Relaxed crystal structures

YNiO3 (P21/c), relaxed in r2SCANh:
{"group": "P2_1/n", "cell": {"a": 5.167, "b": 5.478, "c": 7.399, "beta": 90.14}, "sites": [["Y", "4e", 0.9816, 0.0712, 0.2505], ["Ni", "2b", 0.5, 0, 0], ["Ni", "2c", 0.5, 0, 0.5], ["O", "4e", 0.099, 0.4704, 0.2419], ["O", "4e", 0.7039, 0.3107, 0.0486], ["O", "4e", 0.1848, 0.2091, 0.948]]}

NiCr2O4 (I41/amd), relaxed in r2SCAN+U:
{"group": "I4_1/amd", "origin": 2, "cell": {"a": 5.96, "c": 8.137}, "sites": [["Ni", "4a", 0, 0.75, 0.125], ["Cr", "8d", 0, 0, 0.5], ["O", "16h", 0, 0.4724, 0.2561]]}

NiCrO2 (P21/m), relaxed in r2SCAN+U:
{"group": "P2_1/m", "cell": {"a": 5.158, "b": 2.986, "c": 5.971, "beta": 106.96}, "sites": [["Ni", "2e", 0.1916, 0.25, 0.0024], ["Cr", "2e", 0.7486, 0.25, 0.4927], ["O", "2e", 0.1375, 0.25, 0.6779], ["O", "2e", 0.3517, 0.25, 0.3276]]}
